Relaxed structures: R3m GeTe(11-20) on Ia-3d Y3Al5O12(110)

4 cells of GeTe(11-20) on 1 of Y3Al5O12(110), with [0001] along [1-1-1]; the film is strained by +1.4% and −3.5% in the plane and +0.6% along its normal. The learned potential PET-MAD placed the film on the substrate, for up to three pairs of terminations. DFT then relaxed up to 6 Å on each side of the interface, with the rest of the substrate held and the rest of the film rigid, and the same atoms of each slab alone.

The interface (50 Al, 44 Ge, 120 O, 44 Te and 30 Y atoms), relaxed in r2SCAN+rVV10:
288
Lattice="10.3752 0 0 -3.4584 9.7819 0 0 0 57.6" pbc="T T F"
O 2.892 2.296 6.713
O 6.025 1.923 6.812
Y 6.268 4.743 7.067
O -0.396 4.885 7.422
Al 4.393 2.214 7.48
O 2.365 5.058 7.49
Y 1.126 3.179 7.582
O 9.148 1.067 7.708
Al 7.525 1.707 7.801
O 2.607 8.514 7.82
Y 0.945 6.583 7.907
O 4.731 6.338 8.049
Al 4.174 7.964 8.115
O 4.798 3.785 8.241
O 7.456 6.003 8.16
O 7.617 3.453 8.251
O 1.243 1.221 8.795
Al -1.569 4.86 8.845
O 0.262 8.615 8.785
Al 3.474 4.933 8.92
Al 10.16 0.236 9
Al 1.756 9.605 9.04
O 5.304 8.722 9.171
O 6.725 1.007 9.262
O 4.188 1.4 9.269
O 2.338 3.563 9.607
O -0.522 6.25 9.67
Al 2.487 1.818 9.831
O -0.543 3.616 9.799
O 2.372 6.262 9.776
Y 6.206 6.728 9.906
Al -0.863 7.964 9.935
O -2.572 8.49 9.863
Y 6.189 3.144 10.066
O 4.669 4.9 10.479
O 7.504 4.935 10.508
O 9.819 0.797 10.714
O 2.14 9.021 10.73
Y 0.882 4.869 11.017
Y 7.756 0.021 11.149
Al 9.49 2.49 11.075
Al 2.604 7.348 11.124
O 7.802 2.295 11.546
O 4.287 7.559 11.529
O 2.281 1.379 11.558
O -0.493 8.421 11.648
O 5.27 2.787 12.126
Al 4.314 4.298 12.094
Al 7.79 5.514 12.13
Y -2.606 9.163 12.078
Y 4.281 0.581 12.157
O 6.797 6.979 12.156
O 0.138 3.12 12.355
O 1.591 6.662 12.355
O 2.621 3.998 12.498
O -0.892 5.784 12.498
O 6.45 0.593 13.019
O 5.654 9.189 13.019
Al 1.729 2.446 13.187
Al 6.917 2.446 13.187
Al 0 7.336 13.187
Al 5.188 7.336 13.187
O 7.383 4.298 13.355
O 4.721 5.483 13.355
O 0.837 0.893 13.876
O 0.892 8.889 13.876
O 3.321 1.771 14.019
O -1.592 8.011 14.019
Al 9.511 0.611 14.246
O 8.508 2.062 14.187
Y -0.865 4.28 14.246
Y 2.594 5.502 14.246
O 3.596 7.72 14.187
Al 2.594 9.171 14.246
O 1.263 3.517 14.708
O 0.467 6.264 14.708
O 6.025 2.625 14.875
O 6.08 7.157 14.875
Y 2.594 0 15.305
Al 4.323 2.446 15.305
Y 6.052 4.891 15.305
Al -2.594 7.336 15.305
O 3.925 4.11 15.734
O 8.18 5.672 15.734
O 9.209 0.083 15.902
O 2.895 9.699 15.902
Y 7.781 1.834 16.363
Al 0.865 3.057 16.363
O -0.837 3.518 16.423
O 2.567 6.264 16.423
Al 0.865 6.725 16.363
Y 4.323 7.948 16.363
O 4.021 1.276 16.59
O -2.292 8.506 16.59
O 1.166 1.358 16.733
O 0.563 8.424 16.733
O 7.054 3.833 17.254
O 5.05 5.949 17.254
Al 0 0 17.422
Al 5.188 0 17.422
Al -1.729 4.891 17.422
Al 3.458 4.891 17.422
O 1.867 3.833 17.59
O -0.138 5.949 17.59
O 6.354 1.358 18.111
O 5.751 8.424 18.111
O 9.209 1.276 18.254
O 2.895 8.506 18.254
O 4.35 3.518 18.422
O 7.754 6.264 18.422
Y 2.594 1.834 18.481
Al 6.052 3.057 18.481
Al 6.052 6.725 18.481
Y -0.865 7.948 18.481
O 4.021 0.083 18.943
O -2.292 9.699 18.943
O -1.263 4.11 19.111
O 2.992 5.672 19.111
Y 7.781 0 19.54
Al -0.865 2.446 19.54
Y 0.865 4.891 19.54
Al 2.594 7.336 19.54
O 0.837 2.625 19.969
O 0.892 7.157 19.969
O 6.45 3.517 20.137
O 5.654 6.264 20.137
Al 4.323 0.611 20.599
Y 4.323 4.28 20.599
Y 7.781 5.502 20.599
Al -2.594 9.171 20.599
O 3.321 2.062 20.658
O -1.592 7.72 20.658
O 8.508 1.771 20.826
O 3.596 8.011 20.826
O 6.025 0.893 20.969
O 6.08 8.889 20.969
O 2.196 4.298 21.49
O -0.467 5.483 21.49
Al 1.729 2.446 21.658
Al 6.917 2.446 21.658
Al 0 7.336 21.658
Al 5.188 7.336 21.658
O 1.263 0.593 21.826
O 0.467 9.189 21.826
O 7.826 3.99 22.337
O 4.296 5.791 22.329
O 5.323 3.117 22.458
O 6.804 6.674 22.47
Y 9.498 0.62 22.712
O 0.13 2.805 22.674
Al -0.844 4.277 22.73
Al 2.583 5.537 22.691
O 1.593 6.989 22.689
Y 2.593 9.137 22.71
O 7.372 1.347 23.178
O 4.717 8.402 23.203
O 2.617 2.26 23.335
O -0.865 7.55 23.367
Y 2.559 0.01 23.719
Al 4.31 2.474 23.742
Y 6.112 4.877 23.752
Al -2.559 7.315 23.767
O 4.678 0.781 24.142
O -2.969 8.971 24.239
O 2.311 4.992 24.325
O -0.542 4.822 24.373
Al 7.776 1.807 24.83
O 9.458 1.281 24.921
Y 0.872 3.087 24.908
Al 4.333 7.919 24.864
O 4.723 3.617 25.017
O 7.493 6.159 25.031
Y 0.895 6.664 25.014
O 2.64 8.464 24.99
O 7.459 3.477 25.149
O 4.702 6.229 25.164
Al 5.093 0.125 25.765
O 1.616 0.992 25.823
Al 3.494 4.858 25.766
Al -1.702 4.836 25.949
Al -3.417 9.75 25.873
O 0.248 8.714 26.004
O 6.743 1.013 26.07
O 5.35 8.67 26.119
O 2.492 3.437 26.329
O -0.55 3.527 26.628
O -0.68 6.279 26.551
O 2.418 6.109 26.719
O 4.375 1.372 26.889
Y 6.189 6.55 26.924
Al 2.716 1.854 26.955
Y 6.01 3.141 26.965
Al -0.834 7.879 27.125
O -2.543 8.397 27.073
O 7.342 4.843 27.255
O 4.542 4.865 27.432
O 9.948 0.724 27.617
Y 7.807 0.067 27.779
Al -0.657 2.526 28.003
Ge 3.007 5.572 28.349
O 7.988 2.194 28.362
Ge -2.801 9.351 28.836
Te 1.688 2.592 29.372
Te 5.377 7.757 29.723
Te 5.402 0.412 29.767
Te -1.632 5.329 29.912
Ge -0.216 7.594 29.926
Ge 7.006 2.722 30.047
Te 1.774 6.681 31.789
Ge 3.285 1.582 31.854
Te 8.766 1.742 31.86
Te 5.134 4.244 31.946
Ge 6.835 6.42 31.928
Te -1.578 8.96 31.882
Ge 3.266 9.077 31.892
Ge -0.234 4.199 31.956
Ge 6.735 2.968 33.841
Te 5.215 0.551 33.932
Te 1.822 2.929 33.928
Ge 0.006 7.756 33.87
Ge 3.359 5.269 33.977
Te -1.664 5.418 34
Te 5.258 7.856 34.019
Ge 10.204 0.396 34.176
Te 8.684 1.74 36.095
Ge 3.246 1.787 36.085
Ge -0.212 4.232 36.085
Te 5.225 4.186 36.095
Te 1.767 6.631 36.095
Ge 6.705 6.678 36.085
Te -1.692 9.076 36.095
Ge 3.246 9.123 36.085
Te 5.225 0.517 38.196
Ge 10.163 0.564 38.186
Te 1.767 2.963 38.196
Ge 6.705 3.009 38.186
Te -1.692 5.408 38.196
Ge 3.246 5.455 38.186
Ge -0.212 7.9 38.186
Te 5.225 7.854 38.196
Te 8.684 1.74 40.297
Ge 3.246 1.787 40.287
Ge -0.212 4.232 40.287
Te 5.225 4.186 40.297
Te 1.767 6.631 40.297
Ge 6.705 6.678 40.287
Te -1.692 9.076 40.297
Ge 3.246 9.123 40.287
Te 5.225 0.517 42.398
Ge 10.163 0.564 42.388
Te 1.767 2.963 42.398
Ge 6.705 3.009 42.388
Te -1.692 5.408 42.398
Ge 3.246 5.455 42.388
Ge -0.212 7.9 42.388
Te 5.225 7.854 42.398
Te 8.684 1.74 44.499
Ge 3.246 1.787 44.489
Ge -0.212 4.232 44.489
Te 5.225 4.186 44.499
Te 1.767 6.631 44.499
Ge 6.705 6.678 44.489
Te -1.692 9.076 44.499
Ge 3.246 9.123 44.489
Ge 10.164 0.4 46.466
Ge 6.705 2.845 46.466
Ge 3.247 5.291 46.466
Ge -0.211 7.736 46.466
Te 5.241 0.549 46.553
Te 1.783 2.995 46.553
Te -1.676 5.44 46.553
Te 5.241 7.886 46.553
Te 8.752 1.746 48.755
Te 5.293 4.191 48.755
Te 1.835 6.637 48.755
Te -1.624 9.082 48.755
Ge 3.404 1.687 48.964
Ge -0.054 4.132 48.964
Ge 6.863 6.578 48.964
Ge 3.404 9.023 48.964
Ge -0.07 0.328 50.584
Ge 6.846 2.773 50.584
Ge 3.388 5.219 50.584
Ge -0.07 7.664 50.584
Te 5.28 0.561 50.847
Te 1.822 3.007 50.847
Te -1.637 5.452 50.847
Te 5.28 7.898 50.847

The strained slab of R3m GeTe(11-20) alone (44 Ge and 44 Te atoms), relaxed in r2SCAN+rVV10:
88
Lattice="10.3752 0 0 -3.4584 9.7819 0 0 0 34.56" pbc="T T F"
Te 5.362 0.499 6.761
Te 1.905 2.946 6.761
Te -1.553 5.391 6.761
Te 5.363 7.836 6.761
Ge 0.01 0.25 7.022
Ge 6.925 2.696 7.024
Ge 3.469 5.142 7.022
Ge 0.01 7.587 7.024
Ge 3.502 1.646 8.628
Ge 0.043 4.089 8.627
Ge 6.961 6.536 8.627
Ge 3.502 8.98 8.628
Te 8.833 1.678 8.837
Te 5.374 4.126 8.838
Te 1.916 6.569 8.838
Te -1.542 9.017 8.838
Te 5.319 0.505 11.01
Te 1.858 2.948 11.011
Te -1.598 5.396 11.011
Te 5.317 7.839 11.011
Ge 10.232 0.342 11.138
Ge 6.775 2.79 11.138
Ge 3.315 5.232 11.138
Ge -0.142 7.68 11.138
Te 8.764 1.708 13.086
Ge 3.327 1.754 13.076
Ge -0.131 4.199 13.076
Te 5.306 4.153 13.086
Te 1.847 6.599 13.086
Ge 6.786 6.645 13.076
Te -1.611 9.044 13.086
Ge 3.327 9.091 13.076
Ge -0.131 0.531 15.177
Te 5.306 0.485 15.187
Te 1.847 2.93 15.187
Ge 6.786 2.977 15.177
Te -1.611 5.376 15.187
Ge 3.327 5.422 15.177
Te 5.306 7.821 15.187
Ge -0.131 7.868 15.177
Te 8.764 1.708 17.288
Ge 3.327 1.754 17.278
Ge -0.131 4.199 17.278
Te 5.306 4.153 17.288
Te 1.847 6.599 17.288
Ge 6.786 6.645 17.278
Te -1.611 9.044 17.288
Ge 3.327 9.091 17.278
Ge -0.131 0.531 19.379
Te 5.306 0.485 19.389
Te 1.847 2.93 19.389
Ge 6.786 2.977 19.379
Te -1.611 5.376 19.389
Ge 3.327 5.422 19.379
Te 5.306 7.821 19.389
Ge -0.131 7.868 19.379
Te 8.764 1.708 21.49
Ge 3.327 1.754 21.48
Ge -0.131 4.199 21.48
Te 5.306 4.153 21.49
Te 1.847 6.599 21.49
Ge 6.786 6.645 21.48
Te -1.611 9.044 21.49
Ge 3.327 9.091 21.48
Ge -0.131 0.367 23.457
Te 5.322 0.516 23.544
Ge 6.786 2.813 23.457
Te 1.863 2.962 23.544
Ge 3.328 5.258 23.457
Te -1.595 5.407 23.544
Ge -0.131 7.704 23.457
Te 5.322 7.853 23.544
Te 8.832 1.713 25.745
Te 5.374 4.159 25.745
Te 1.915 6.604 25.745
Te -1.543 9.05 25.745
Ge 3.485 1.654 25.954
Ge 0.027 4.1 25.954
Ge 6.944 6.545 25.954
Ge 3.485 8.991 25.954
Ge 0.01 0.295 27.575
Ge 6.927 2.741 27.575
Ge 3.469 5.186 27.575
Ge 0.01 7.631 27.575
Te 5.361 0.529 27.838
Te 1.902 2.974 27.838
Te -1.556 5.42 27.838
Te 5.361 7.865 27.838
